Relaxed structures from a DFT study of these cases:
- an O vacancy with added 2 H near the interface of monoclinic HfO2(001) on amorphous SiO2
- an O vacancy near the interface of monoclinic HfO2(001) on amorphous SiO2

They can include metastable forms and reference structures, such as a clean host or a free molecule. Learned potentials proposed many of the starting structures, and made any amorphous part.

A periodic cell (H2Hf50O177Si39, charge +3, net moment 1 μB), relaxed in r2SCAN:
268
Lattice="11.4649 0 0 0.1224 11.5557 0 0 0 26.6217" pbc="T T T"
O 0.531 4.075 0.015
O 10.485 1.833 0.055
O 2.897 8.637 0.057
O 7.949 8.857 0.101
O 3.445 11.312 0.07
O 1.195 6.729 0.188
O 6.114 4.155 0.278
O 2.783 2.285 0.49
O 9.664 5.287 0.545
O 0.604 9.305 0.468
O 7.452 0.261 0.59
Hf 5.683 11.399 0.618
O 5.497 7 0.731
Hf 3.581 6.781 0.88
Hf 10.01 9.021 0.925
Hf 0.778 2.24 1.16
Hf 7.737 4.513 1.185
Hf 9.126 0.798 1.343
Hf 4.7 3.187 1.337
Hf 0.145 5.588 1.537
Hf 2.408 10.094 1.502
Hf 6.84 8.007 1.647
O 1.187 0.311 1.746
O 3.602 4.912 1.738
O 8.292 2.706 1.775
O 5.853 9.736 1.874
O 10.649 7.366 1.989
O 5.476 1.467 2.357
O 7.763 6.175 2.45
O 10.131 10.709 2.373
O 0.923 3.777 2.508
O 3.295 8.361 2.55
O 10.815 1.764 2.7
O 8.625 8.683 2.709
O 6.299 4.052 2.801
O 1.66 6.281 2.829
O 3.847 10.973 2.768
O 3.538 2.857 3.216
O 10.343 5.128 3.224
O 1.241 9.736 3.242
O 8.138 0.57 3.253
O 5.898 7.59 3.485
Hf 0.213 0.001 3.585
Hf 7.132 2.3 3.62
Hf 2.636 4.633 3.648
Hf 9.512 6.977 3.662
Hf 4.838 9.355 3.708
Hf 3.982 1.058 3.984
Hf 8.666 10.321 4.044
Hf 10.876 3.362 4.085
Hf 6.332 5.704 4.133
Hf 1.782 7.945 4.085
O 1.937 0.792 4.391
O 8.861 3.043 4.481
O 4.334 5.407 4.474
O 6.658 10.039 4.452
O 11.234 7.578 4.556
O 5.865 1.32 5.026
O 10.546 10.552 5.022
O 1.309 3.645 5.078
O 8.232 5.936 5.119
O 3.658 8.251 5.156
O 11.143 1.478 5.303
O 4.375 10.731 5.34
O 6.599 3.787 5.373
O 2.072 6.089 5.411
O 8.946 8.397 5.367
O 3.593 2.059 5.9
O 10.506 4.405 5.929
O 1.378 9.003 5.906
O 8.284 11.323 5.908
O 5.981 6.605 6.066
Hf 1.591 1.73 6.218
Hf 8.504 4.052 6.259
Hf 3.948 6.378 6.339
Hf 10.864 8.674 6.277
Hf 6.287 10.98 6.256
Hf 9.911 0.443 6.644
Hf 5.31 2.761 6.665
Hf 0.778 5.08 6.705
Hf 7.727 7.371 6.747
Hf 3.123 9.67 6.71
O 2.137 11.456 7.033
O 8.978 2.258 7.13
O 4.357 4.549 7.143
O 6.737 9.126 7.111
O 11.348 6.891 7.204
O 10.881 10.324 7.622
O 6.21 1.083 7.658
O 1.649 3.381 7.689
O 8.632 5.656 7.795
O 4.032 7.971 7.783
O 0.099 1.317 7.928
O 4.806 10.538 7.932
O 7.028 3.646 7.98
O 2.44 5.948 8.041
O 9.378 8.22 8.035
O 8.811 0.108 8.49
O 2.032 9.32 8.514
O 4.303 2.48 8.561
O 11.142 4.714 8.614
O 6.679 7.004 8.741
Hf 1.087 11.127 8.844
Hf 7.899 1.876 8.864
Hf 3.193 4.186 8.872
Hf 5.692 8.818 8.92
Hf 10.342 6.563 8.973
Hf 4.706 0.616 9.267
Hf 0.124 2.884 9.335
Hf 7.233 5.188 9.286
Hf 9.377 9.901 9.286
Hf 2.541 7.597 9.42
O 2.711 0.292 9.645
O 7.418 9.531 9.724
O 9.606 2.444 9.88
O 5.16 4.815 9.881
O 0.609 7.104 9.886
H 5.319 3.9 10.158
O 11.249 10.074 10.177
O 6.608 0.859 10.269
O 1.968 3.167 10.286
O 4.495 7.663 10.437
O 0.436 0.962 10.528
O 5.136 10.211 10.508
O 7.351 3.376 10.596
O 2.899 5.533 10.658
O 9.737 7.624 10.791
O 4.336 1.651 11.066
O 2.15 8.8 11.132
O 8.977 10.952 11.121
O 11.217 3.868 11.247
Hf 2.302 1.209 11.505
Hf 7.066 10.449 11.589
Hf 9.273 3.412 11.697
Hf 4.572 5.982 11.728
Hf 0.156 8.167 11.702
O 6.815 5.936 11.762
Hf 10.78 11.437 11.83
Hf 6.145 2.124 11.855
Hf 3.875 9.48 11.936
Hf 1.528 4.548 12.048
H 6.93 5.101 12.255
O 3.037 11.149 12.32
O 7.479 8.733 12.356
O 5.032 3.874 12.488
O 1.463 6.789 12.565
Hf 8.534 7.127 12.577
O 10.969 9.724 12.677
O 9.649 1.639 12.826
O 2.563 2.884 12.826
O 7.253 0.628 12.902
O 9.342 5.018 12.932
O 3.972 7.668 13.024
O 0.703 0.615 13.118
O 7.629 3.036 13.118
O 5.47 10.515 13.085
O 3.272 5.374 13.316
O 10.539 7.087 13.328
O 4.824 1.596 13.588
Si 4.014 3.095 13.556
Si 8.258 1.652 13.73
O 0.418 4.7 13.651
Si 2.667 6.861 13.653
Si 10.558 5.541 13.973
Si 5.048 0.04 14.269
O 1.58 9.808 14.266
O 8.125 6.938 14.475
Si 0.84 11.29 14.479
O 10.769 11.04 14.991
O 3.903 11.056 15.05
O 3.879 3.484 15.064
O 2.231 7.398 15.096
O 8.228 1.632 15.334
O 6.152 0.242 15.404
O 10.297 5.273 15.54
Si 1.583 8.82 15.58
O 8.951 9.158 15.584
O 1.517 0.412 15.722
Si 8.28 7.696 15.892
O 11.51 8.712 16.026
Si 10.334 9.849 16.035
Si 6.884 1.379 16.292
Si 2.916 11.142 16.325
O 6.006 2.745 16.403
Si 4.611 3.59 16.506
O 6.812 7.82 16.499
O 4.789 5.173 16.735
O 2.474 9.61 16.684
O 9.161 6.948 17.036
Si 10.303 5.804 17.094
O 0.281 6.441 17.445
O 3.553 2.986 17.546
O 10.215 10.482 17.488
O 3.464 0.352 17.552
O 4.595 7.717 17.677
O 7.176 0.8 17.755
Si 6.096 8.335 17.843
Si 4.266 6.143 17.941
O 6.336 9.922 17.853
O 2.698 5.956 18.167
O 10.036 4.696 18.27
Si 3.105 1.699 18.408
O 1.528 1.679 18.712
Si 1.257 6.362 18.74
Si 7.027 11.078 18.757
Si 10.067 10.64 19.088
O 5.103 5.639 19.222
O 6.679 7.748 19.244
O 8.47 10.698 19.395
O 10.738 0.416 19.506
O 1.341 7.77 19.507
O 4.01 1.723 19.722
Si 10.755 4.409 19.74
O 0.679 5.24 19.741
Si 0.416 1.484 19.888
O 10.768 9.4 19.856
O 5.93 11.335 19.902
O 11.088 2.869 20.023
Si 6.208 6.444 20.08
O 7.467 5.497 20.362
Si 0.749 8.936 20.437
O 1.834 10.153 20.434
Si 4.836 0.767 20.725
O 9.856 4.877 21
O 1.215 1.018 21.238
O 5.884 1.681 21.531
O 5.486 6.81 21.491
Si 8.379 5.01 21.603
Si 2.211 11.237 21.598
O 3.815 11.543 21.596
O 5.257 4.172 21.955
O 0.567 8.465 21.985
O 7.788 3.579 22.154
Si 6.286 2.987 22.365
Si 5.047 5.668 22.547
O 8.324 6.149 22.781
O 1.713 10.584 23.021
O 3.544 5.786 23.062
Si 0.75 9.294 23.362
O 6.078 2.49 23.908
O 5.982 5.783 23.869
O 10.777 9.756 23.931
Si 7.37 6.553 24.038
O 10.144 0.666 24.279
O 1.681 4.715 24.332
O 7.103 8.121 24.28
O 11.244 2.967 24.368
Si 3.208 5.157 24.517
O 8.281 10.388 24.468
O 3.541 1.401 24.557
O 1.341 8.357 24.55
O 10.659 5.468 24.741
Si 9.816 10.736 24.755
Si 4.806 2.418 24.871
O 4.097 3.858 24.935
Si 0.312 4.348 25.02
Si 11.091 1.593 25.151
Si 7.278 9.395 25.267
O 8.094 5.989 25.4
O 1.125 1.069 25.657
O 3.47 6.21 25.666
O 5.942 10.18 25.694
Si 9.665 6.187 25.78
Si 2.761 1.08 25.94
O 10.128 7.697 25.999
Si 1.397 8.204 26.146
O 5.208 1.811 26.352
O 9.977 10.761 26.385

A periodic cell (H2Hf50O177Si39, charge +1, net moment 1 μB), relaxed in r2SCAN:
268
Lattice="11.4649 0 0 0.1224 11.5557 0 0 0 26.6217" pbc="T T T"
O 0.52 4.071 0.036
O 10.468 1.833 0.088
O 2.867 8.63 0.088
O 7.922 8.841 0.118
O 3.426 11.306 0.085
O 1.156 6.723 0.191
O 6.112 4.149 0.289
O 2.761 2.279 0.507
O 9.639 5.282 0.543
O 0.573 9.301 0.5
O 7.431 0.247 0.614
Hf 5.659 11.395 0.667
O 5.444 6.997 0.763
Hf 3.53 6.768 0.936
Hf 9.981 9.011 0.964
Hf 0.759 2.225 1.199
Hf 7.727 4.491 1.215
Hf 9.104 0.784 1.383
Hf 4.695 3.18 1.37
Hf 2.387 10.088 1.539
Hf 0.119 5.576 1.566
O 3.581 4.886 1.744
Hf 6.807 7.987 1.673
O 1.168 0.303 1.768
O 8.279 2.685 1.792
O 5.832 9.724 1.889
O 10.618 7.35 1.998
O 5.454 1.443 2.363
O 10.11 10.688 2.395
O 0.897 3.764 2.529
O 7.733 6.159 2.454
O 3.274 8.35 2.569
O 10.793 1.742 2.725
O 8.599 8.666 2.725
O 6.274 4.024 2.809
O 1.66 6.271 2.811
O 3.833 10.962 2.779
O 3.527 2.846 3.236
O 10.32 5.112 3.233
O 8.119 0.553 3.278
O 1.224 9.727 3.267
O 5.879 7.579 3.503
Hf 0.311 11.546 3.634
Hf 7.11 2.284 3.661
Hf 2.602 4.614 3.681
Hf 9.481 6.962 3.696
Hf 4.817 9.344 3.741
Hf 3.954 1.044 4.021
Hf 10.845 3.343 4.125
Hf 1.756 7.926 4.117
Hf 8.646 10.3 4.086
Hf 6.302 5.683 4.157
O 1.914 0.78 4.404
O 8.833 3.026 4.488
O 4.303 5.395 4.466
O 6.636 10.027 4.46
O 11.21 7.554 4.562
O 5.843 1.304 5.038
O 10.528 10.536 5.045
O 1.285 3.625 5.089
O 8.205 5.918 5.111
O 3.633 8.236 5.166
O 11.122 1.455 5.328
O 6.572 3.769 5.373
O 2.038 6.068 5.398
O 8.928 8.377 5.377
O 4.353 10.714 5.353
O 3.569 2.033 5.917
O 10.473 4.37 5.946
O 1.349 8.962 5.924
O 8.261 11.289 5.935
O 5.948 6.573 6.065
Hf 1.562 1.718 6.262
Hf 8.466 4.027 6.302
Hf 10.836 8.623 6.329
Hf 6.26 10.951 6.293
Hf 3.91 6.357 6.357
Hf 9.89 0.403 6.701
Hf 5.288 2.744 6.702
Hf 0.734 5.073 6.748
Hf 3.092 9.641 6.747
Hf 7.694 7.343 6.77
O 2.117 11.435 7.035
O 8.954 2.22 7.131
O 4.325 4.527 7.131
O 6.699 9.102 7.103
O 11.284 6.851 7.225
O 6.184 1.048 7.669
O 1.617 3.357 7.696
O 10.867 10.269 7.651
O 8.589 5.634 7.758
O 4.003 7.937 7.787
O 0.081 1.289 7.949
O 4.774 10.511 7.941
O 7.012 3.609 7.965
O 2.399 5.932 8.006
O 9.335 8.181 8.047
O 8.819 0.074 8.531
O 2.011 9.295 8.519
O 4.278 2.46 8.569
O 11.136 4.707 8.629
O 6.653 6.995 8.715
Hf 7.888 1.843 8.895
Hf 3.163 4.188 8.896
Hf 5.666 8.799 8.948
Hf 1.084 11.107 8.875
Hf 10.254 6.529 9.074
Hf 4.693 0.594 9.292
Hf 7.204 5.177 9.319
Hf 0.101 2.879 9.379
Hf 9.39 9.823 9.362
Hf 2.522 7.54 9.465
O 2.698 0.268 9.665
O 7.397 9.521 9.723
O 5.114 4.777 9.825
O 9.581 2.463 9.883
O 0.544 7.113 9.901
H 5.327 3.866 10.086
O 11.273 10.114 10.211
O 6.594 0.808 10.277
O 1.972 3.16 10.291
O 8.907 5.414 10.443
O 4.485 7.675 10.416
O 0.438 0.988 10.547
O 7.25 3.306 10.536
O 5.131 10.209 10.515
O 2.838 5.576 10.581
O 9.723 7.913 10.752
O 4.326 1.632 11.072
O 2.143 8.832 11.106
O 8.975 10.934 11.145
O 11.22 3.875 11.269
Hf 2.303 1.21 11.533
Hf 9.192 3.629 11.623
Hf 7.066 10.437 11.601
Hf 4.723 5.955 11.708
H 6.756 6.115 11.665
Hf 0.151 8.255 11.703
Hf 10.757 11.52 11.848
Hf 6.145 2.119 11.854
Hf 3.865 9.466 11.941
Hf 1.552 4.593 12.019
O 7.503 8.71 12.346
O 3.045 11.152 12.352
O 5.048 3.85 12.48
O 1.48 6.828 12.522
Hf 8.511 7.067 12.469
O 11.004 9.814 12.713
O 9.667 1.658 12.806
O 2.561 2.897 12.822
O 7.258 0.633 12.909
O 0.724 0.649 13.136
O 7.634 3.047 13.059
O 9.358 4.96 13.115
O 3.957 7.752 13.076
O 5.481 10.518 13.084
O 10.538 7.072 13.206
O 3.294 5.374 13.288
Si 4.011 3.119 13.539
O 4.8 1.594 13.608
Si 2.692 6.865 13.604
Si 8.288 1.683 13.677
O 0.489 4.758 13.663
Si 10.616 5.573 13.978
Si 5.047 0.04 14.26
O 1.594 9.809 14.261
O 8.179 7.002 14.419
Si 0.854 11.291 14.466
O 10.792 11.069 15.023
O 3.891 3.499 15.058
O 2.199 7.36 15.067
O 3.938 11.007 15.077
O 8.226 1.666 15.295
O 6.154 0.241 15.401
Si 1.575 8.786 15.542
O 10.429 5.392 15.574
O 8.93 9.219 15.629
O 1.546 0.397 15.718
Si 8.279 7.73 15.842
O 11.488 8.692 15.967
Si 10.349 9.862 16.03
Si 6.904 1.381 16.256
Si 2.919 11.093 16.317
O 6.011 2.735 16.423
Si 4.61 3.569 16.494
O 6.803 7.824 16.459
O 2.447 9.568 16.676
O 4.787 5.146 16.772
O 9.129 6.983 17.026
Si 10.319 5.894 17.113
O 3.541 2.941 17.516
O 10.296 10.472 17.506
O 3.443 0.291 17.575
O 0.248 6.58 17.562
O 7.212 0.784 17.721
O 4.597 7.7 17.674
Si 6.102 8.317 17.814
Si 4.249 6.132 17.946
O 6.336 9.906 17.861
O 2.677 5.959 18.174
O 10.056 4.75 18.269
Si 3.099 1.662 18.386
O 1.524 1.663 18.715
Si 7.048 11.074 18.729
Si 1.267 6.399 18.799
Si 10.093 10.629 19.091
O 6.677 7.722 19.222
O 5.06 5.641 19.252
O 8.49 10.678 19.371
O 10.737 0.412 19.552
O 1.421 7.775 19.611
O 4.009 1.713 19.701
Si 10.755 4.431 19.735
O 0.681 5.259 19.782
Si 0.417 1.494 19.894
O 10.795 9.392 19.872
O 5.964 11.356 19.89
O 11.089 2.884 20
Si 6.187 6.44 20.079
O 7.44 5.482 20.361
Si 0.774 8.956 20.477
O 1.84 10.187 20.463
Si 4.851 0.777 20.705
O 9.837 4.871 20.996
O 1.226 1.054 21.252
O 5.885 1.707 21.513
O 5.48 6.818 21.499
O 3.71 0.007 21.599
Si 8.361 5.018 21.604
Si 2.223 11.274 21.62
O 5.233 4.182 21.972
O 0.574 8.504 22.027
O 7.768 3.597 22.179
Si 6.265 2.998 22.378
Si 5.033 5.682 22.562
O 8.31 6.177 22.761
O 1.723 10.623 23.045
O 3.536 5.81 23.091
Si 0.753 9.337 23.4
O 6.048 2.475 23.908
O 5.984 5.792 23.871
O 10.776 9.798 23.95
Si 7.367 6.574 24.034
O 10.104 0.686 24.317
O 1.675 4.7 24.345
O 7.082 8.137 24.284
O 11.227 2.97 24.396
Si 3.196 5.165 24.545
O 8.267 10.383 24.491
O 3.513 1.408 24.577
O 1.333 8.392 24.581
O 10.662 5.476 24.755
Si 9.794 10.747 24.79
Si 4.786 2.417 24.891
O 4.097 3.867 24.933
Si 0.307 4.349 25.047
Si 11.07 1.599 25.187
Si 7.255 9.399 25.295
O 8.097 6 25.377
O 1.103 1.057 25.667
O 3.441 6.21 25.699
O 5.922 10.187 25.713
Si 9.659 6.194 25.79
Si 2.739 1.075 25.965
O 10.111 7.707 26.004
Si 1.368 8.207 26.178
O 5.192 1.812 26.365
O 9.957 10.757 26.414

A periodic cell (H2Hf50O177Si39, charge +1, net moment 1 μB), relaxed in r2SCAN:
268
Lattice="11.4649 0 0 0.1224 11.5557 0 0 0 26.6217" pbc="T T T"
O 0.536 4.076 0.033
O 10.486 1.834 0.085
O 2.887 8.637 0.072
O 7.94 8.84 0.105
O 3.444 11.312 0.076
O 1.182 6.728 0.191
O 6.136 4.155 0.283
O 2.779 2.287 0.497
O 9.649 5.289 0.527
O 0.592 9.303 0.491
O 7.449 0.245 0.615
O 5.474 7.002 0.736
Hf 5.675 11.397 0.662
Hf 3.562 6.775 0.915
Hf 9.999 9.013 0.956
Hf 0.778 2.228 1.197
Hf 7.748 4.491 1.214
Hf 9.123 0.784 1.382
Hf 4.714 3.187 1.361
Hf 2.404 10.09 1.529
Hf 0.137 5.58 1.562
O 3.605 4.901 1.74
Hf 6.828 7.988 1.664
O 1.187 0.305 1.761
O 8.297 2.685 1.789
O 5.847 9.721 1.876
O 10.637 7.353 1.992
O 5.471 1.448 2.351
O 10.129 10.688 2.388
O 0.915 3.766 2.527
O 7.751 6.16 2.45
O 3.288 8.346 2.554
O 10.813 1.745 2.723
O 8.617 8.666 2.716
O 6.29 4.025 2.804
O 1.665 6.265 2.826
O 3.853 10.963 2.765
O 3.54 2.849 3.217
O 10.333 5.113 3.223
O 8.144 0.557 3.279
O 1.246 9.729 3.261
O 5.888 7.573 3.489
Hf 0.334 11.551 3.631
Hf 7.134 2.29 3.657
Hf 2.621 4.614 3.68
Hf 9.498 6.963 3.69
Hf 4.832 9.342 3.728
Hf 3.97 1.048 4.007
Hf 10.866 3.35 4.126
Hf 1.774 7.927 4.112
Hf 8.667 10.299 4.079
Hf 6.317 5.681 4.153
O 1.933 0.787 4.396
O 6.653 10.028 4.441
O 8.857 3.038 4.48
O 4.32 5.382 4.477
O 11.228 7.55 4.56
O 5.861 1.303 5.022
O 10.548 10.542 5.036
O 1.31 3.631 5.092
O 8.221 5.919 5.106
O 3.65 8.237 5.155
O 11.145 1.463 5.323
O 4.367 10.717 5.335
O 6.596 3.767 5.364
O 2.062 6.072 5.427
O 8.947 8.377 5.37
O 3.589 2.045 5.896
O 1.363 8.967 5.913
O 8.28 11.277 5.935
O 10.503 4.374 5.951
O 5.962 6.57 6.057
Hf 1.586 1.737 6.264
Hf 8.489 4.038 6.303
Hf 10.853 8.618 6.321
Hf 6.276 10.946 6.277
Hf 3.931 6.347 6.37
Hf 9.908 0.412 6.686
Hf 5.313 2.732 6.688
Hf 3.108 9.649 6.725
Hf 0.773 5.059 6.775
Hf 7.705 7.337 6.767
O 2.131 11.441 7.024
O 8.96 2.222 7.111
O 6.694 9.094 7.076
O 4.382 4.529 7.156
O 11.309 6.853 7.238
O 6.207 1.036 7.646
O 10.877 10.269 7.638
O 1.65 3.36 7.716
O 8.582 5.627 7.764
O 4.005 7.946 7.772
O 0.096 1.298 7.936
O 4.779 10.508 7.921
O 7.008 3.599 7.953
O 9.345 8.182 8.036
O 2.452 5.906 8.06
O 8.86 0.095 8.536
O 4.287 2.428 8.541
O 2.007 9.296 8.5
O 11.122 4.711 8.627
O 6.677 7.02 8.703
Hf 7.905 1.851 8.883
Hf 5.672 8.79 8.928
Hf 1.085 11.118 8.854
Hf 3.332 4.196 8.977
Hf 10.235 6.523 9.052
Hf 4.701 0.58 9.267
Hf 7.079 5.143 9.324
Hf 9.394 9.833 9.336
Hf 0.15 2.895 9.361
Hf 2.505 7.563 9.431
O 2.698 0.246 9.653
O 7.394 9.58 9.656
O 9.61 2.482 9.856
O 5.122 4.931 9.9
O 0.539 7.109 9.896
O 6.591 0.814 10.244
O 11.276 10.13 10.202
O 2.001 3.175 10.306
O 4.442 7.701 10.422
O 0.439 1 10.53
O 7.307 3.292 10.515
O 8.792 5.497 10.505
O 5.133 10.209 10.499
O 2.835 5.571 10.669
O 9.734 7.939 10.734
O 4.308 1.599 11.056
O 2.129 8.841 11.096
O 11.209 3.906 11.248
O 8.965 10.89 11.158
Hf 2.302 1.188 11.514
Hf 9.179 3.62 11.595
Hf 7.052 10.404 11.572
Hf 4.603 5.914 11.682
Hf 0.166 8.282 11.683
Hf 6.114 2.165 11.777
Hf 10.746 11.528 11.826
Hf 3.87 9.455 11.914
Hf 1.522 4.56 12.045
O 7.367 8.565 12.164
Hf 8.58 7.033 12.347
O 3.042 11.133 12.348
O 4.962 3.825 12.465
O 1.44 6.855 12.544
O 10.996 9.828 12.706
O 9.624 1.671 12.764
O 2.517 2.856 12.844
O 7.21 0.648 12.856
O 7.59 3.066 13.036
O 3.938 7.706 13.026
O 0.705 0.652 13.111
O 9.333 4.971 13.09
O 5.488 10.462 13.082
O 10.527 7.077 13.172
O 3.225 5.378 13.305
H 6.173 5.965 13.344
Si 3.98 3.045 13.538
O 4.774 1.55 13.589
Si 8.236 1.692 13.633
Si 2.648 6.875 13.614
O 0.452 4.753 13.673
H 5.551 6.05 13.782
Si 10.583 5.581 13.964
Si 5.045 0.004 14.238
O 8.178 7.032 14.328
O 1.584 9.82 14.256
Si 0.85 11.306 14.449
O 3.875 3.474 15.043
O 10.797 11.091 15.026
O 2.211 7.392 15.081
O 3.947 10.961 15.07
O 8.201 1.667 15.253
O 6.151 0.224 15.378
Si 1.556 8.809 15.543
O 10.394 5.405 15.557
O 8.917 9.24 15.558
O 1.569 0.429 15.674
Si 8.264 7.747 15.757
O 11.465 8.694 15.939
Si 10.33 9.869 16.002
Si 6.893 1.371 16.229
Si 2.919 11.108 16.297
O 5.996 2.724 16.405
O 6.783 7.841 16.375
Si 4.6 3.567 16.474
O 4.775 5.152 16.722
O 2.406 9.602 16.686
O 9.1 7.014 16.968
Si 10.284 5.922 17.09
O 3.453 0.319 17.542
O 3.533 2.969 17.516
O 0.215 6.603 17.543
O 10.255 10.446 17.489
O 4.596 7.7 17.625
O 7.211 0.775 17.693
Si 6.107 8.306 17.757
O 6.346 9.893 17.838
Si 4.234 6.137 17.901
O 2.658 5.981 18.118
O 10.023 4.774 18.243
Si 3.094 1.677 18.369
O 1.518 1.663 18.687
Si 7.041 11.071 18.706
Si 1.251 6.404 18.765
Si 10.078 10.621 19.075
O 5.039 5.633 19.207
O 6.686 7.683 19.153
O 8.476 10.683 19.368
O 10.733 0.405 19.513
O 1.407 7.767 19.599
O 3.999 1.724 19.687
Si 10.74 4.431 19.696
O 0.677 5.243 19.73
Si 0.405 1.492 19.861
O 10.783 9.387 19.861
O 5.945 11.359 19.855
O 11.066 2.88 19.95
Si 6.18 6.42 20.03
O 7.428 5.457 20.322
O 1.829 10.184 20.443
Si 0.764 8.952 20.465
Si 4.842 0.78 20.684
O 9.834 4.874 20.963
O 1.211 1.053 21.221
O 5.478 6.809 21.45
O 5.882 1.702 21.493
O 3.699 0.01 21.573
Si 8.357 5.015 21.569
Si 2.211 11.276 21.595
O 5.241 4.181 21.954
O 0.571 8.503 22.016
O 7.772 3.594 22.153
Si 6.27 2.994 22.358
Si 5.042 5.686 22.533
O 8.309 6.186 22.714
O 1.718 10.627 23.023
O 3.547 5.81 23.071
Si 0.757 9.337 23.388
O 5.995 5.812 23.837
O 6.062 2.471 23.889
O 10.78 9.797 23.941
Si 7.384 6.586 24
O 10.124 0.689 24.311
O 1.699 4.692 24.34
O 7.104 8.149 24.262
O 11.242 2.974 24.394
Si 3.218 5.167 24.529
O 8.278 10.397 24.486
O 3.529 1.416 24.569
O 1.344 8.397 24.57
O 10.692 5.485 24.745
Si 9.808 10.752 24.785
Si 4.806 2.42 24.88
O 4.126 3.875 24.919
Si 0.328 4.351 25.043
Si 11.087 1.602 25.184
O 8.123 6.006 25.334
Si 7.271 9.403 25.286
O 1.121 1.06 25.661
O 3.461 6.218 25.679
O 5.938 10.19 25.706
Si 9.677 6.199 25.772
Si 2.757 1.082 25.957
O 10.133 7.71 25.996
Si 1.387 8.21 26.168
O 5.213 1.817 26.354
O 9.974 10.76 26.407
